Relaxed surfaces of Ge2Te3 (P-3m1)

Miller indices refer to the conventional cell with roughly a = 4.0 Å, c = 9.8 Å. A slab's termination, or an adsorbate's site, needn't be the most stable one. Unless it was free, the lattice is the bulk crystal's, which may come from another functional.

A (0001) slab (4 Ge and 6 Te atoms), relaxed in r2SCAN+rVV10:
10
Lattice="3.9877 0 0 -1.9938 3.4534 0 0 0 31.0781" pbc="T T F"
Te 0 2.302 7.211
Ge 1.994 1.151 8.753
Te 0 0 10.649
Ge 0 2.302 12.451
Te 1.994 1.151 14.03
Te 0 2.302 17.048
Ge 1.994 1.151 18.627
Te 0 0 20.43
Ge 0 2.302 22.325
Te 1.994 1.151 23.867

A (01-12) slab (12 Ge and 18 Te atoms), relaxed in r2SCAN+rVV10 with the first 10 atoms held:
30
Lattice="3.9877 0 0 0 12.1363 0 0 0 28.678" pbc="T T F"
Ge 1.994 6.112 12.809
Te 0 3.931 12.919
Te 0 8.053 12.866
Ge 1.994 1.749 13.029
Te 0 11.945 12.972
Ge 0 8.078 15.649
Te 1.994 10.018 15.706
Te 1.994 1.774 15.812
Te 1.994 5.896 15.759
Ge 0 3.715 15.869
Te 0 3.545 6.826
Te 0 11.334 6.862
Ge 1.994 1.651 7.194
Ge 1.994 9.646 7.697
Te 0 7.526 7.888
Ge 0 3.954 9.559
Te 1.994 6.072 9.614
Te 1.994 1.976 9.902
Te 1.994 9.962 10.332
Ge 0 11.84 10.257
Te 0 12.002 18.346
Ge 1.994 10.123 18.421
Te 0 7.851 18.776
Te 0 3.755 19.064
Ge 1.994 5.872 19.119
Te 1.994 2.301 20.79
Ge 0 0.181 20.981
Ge 0 8.176 21.484
Te 1.994 10.629 21.816
Te 1.994 6.282 21.852

A (01-11) slab (10 Ge and 15 Te atoms), relaxed in r2SCAN+rVV10:
25
Lattice="3.9877 0 0 -1.9938 10.5598 0 0 0 29.429" pbc="T T F"
Te 1.997 7.051 6.868
Te 0.003 0.215 7.839
Ge 0.003 8.535 7.834
Ge 1.997 1.985 8.876
Te 0.004 3.964 9.023
Te 0.002 7.821 10.4
Ge 1.997 9.686 10.996
Te 1.997 1.281 11.441
Ge 0.004 3.417 11.771
Te 1.998 5.29 12.368
Te 1.994 8.896 13.654
Ge 1.992 0.096 14.489
Te 0 2.259 14.714
Ge 1.995 4.421 14.94
Te 0 6.182 15.775
Te -0.005 9.788 17.061
Ge -0.004 1.1 17.658
Te 1.991 3.237 17.988
Ge -0.003 5.392 18.433
Te 1.992 7.257 19.029
Te -0.004 0.553 20.406
Ge 1.991 2.532 20.553
Te -0.003 4.303 21.59
Ge 1.99 6.543 21.595
Te -0.003 8.027 22.561

A (10-11) slab (10 Ge and 15 Te atoms), relaxed in r2SCAN+rVV10 with the first 10 atoms held:
25
Lattice="3.9877 0 0 1.9938 10.5598 0 0 0 29.0396" pbc="T T F"
Te 3.988 0.22 12.119
Te 1.994 3.564 12.058
Te 3.988 7.172 12.088
Ge 3.988 4.664 13.657
Ge 1.994 8.549 13.783
Te 3.988 2.434 15.322
Te 1.994 6.042 15.352
Te 3.988 9.65 15.382
Ge 1.994 3.535 16.921
Ge 3.988 7.42 17.047
Ge 3.988 0.121 7.127
Ge 3.988 7.012 7.1
Te 1.994 8.281 8.519
Te 1.994 1.205 8.645
Te 3.988 4.821 8.695
Ge 1.994 5.759 10.454
Ge 3.987 9.713 10.615
Te 1.995 1.269 18.57
Te 1.994 8.448 18.689
Te 3.987 5.003 18.933
Ge 3.989 2.351 20.241
Ge 1.993 6.249 20.376
Te 3.99 8.936 21.961
Te 1.995 3.022 22.197
Te 3.99 0.409 22.272
